Relaxed crystal structures

Rh3PbB (Pm-3m), relaxed in r2SCAN:
{"group": "Pm-3m", "cell": {"a": 4.16}, "sites": [["Rh", "3c", 0, 0.5, 0.5], ["Pb", "1a", 0, 0, 0], ["B", "1b", 0.5, 0.5, 0.5]]}

Rh6Cd2B (Fm-3m), relaxed in r2SCAN:
{"group": "Fm-3m", "cell": {"a": 7.993}, "sites": [["Rh", "24e", 0.2584, 0, 0], ["Cd", "8c", 0.25, 0.25, 0.25], ["B", "4a", 0, 0, 0]]}

Rh8B (Fm-3m), relaxed in r2SCAN:
{"group": "Fm-3m", "cell": {"a": 7.803}, "sites": [["Rh", "24e", 0.2606, 0, 0], ["Rh", "8c", 0.25, 0.25, 0.25], ["B", "4a", 0, 0, 0]]}

RuRh6B3 (P63mc), no spin, relaxed in r2SCAN:
{"group": "P6_3mc", "cell": {"a": 7.428, "c": 4.834}, "sites": [["Ru", "2b", "1/3", "2/3", 0.07], ["Rh", "6c", 0.1247, 0.8753, 0.2209], ["Rh", "6c", 0.543, 0.457, 0.0734], ["B", "6c", 0.811, 0.189, 0.326]]}

Rh5B (Cmcm), relaxed in r2SCAN:
{"group": "Cmcm", "cell": {"a": 2.751, "b": 9.003, "c": 12.179}, "sites": [["Rh", "8f", 0, 0.1406, 0.0494], ["Rh", "8f", 0, 0.4096, 0.1383], ["Rh", "4c", 0, 0.6858, 0.25], ["B", "4c", 0, 0.0092, 0.25]]}

Rh8B (Cmcm), relaxed in r2SCAN:
{"group": "Cmcm", "cell": {"a": 2.725, "b": 8.964, "c": 19.11}, "sites": [["Rh", "4a", 0, 0, 0], ["Rh", "8f", 0, 0.2729, 0.0586], ["Rh", "8f", 0, 0.5488, 0.1186], ["Rh", "8f", 0, 0.8166, 0.1784], ["Rh", "4c", 0, 0.0935, 0.25], ["B", "4c", 0, 0.4163, 0.25]]}
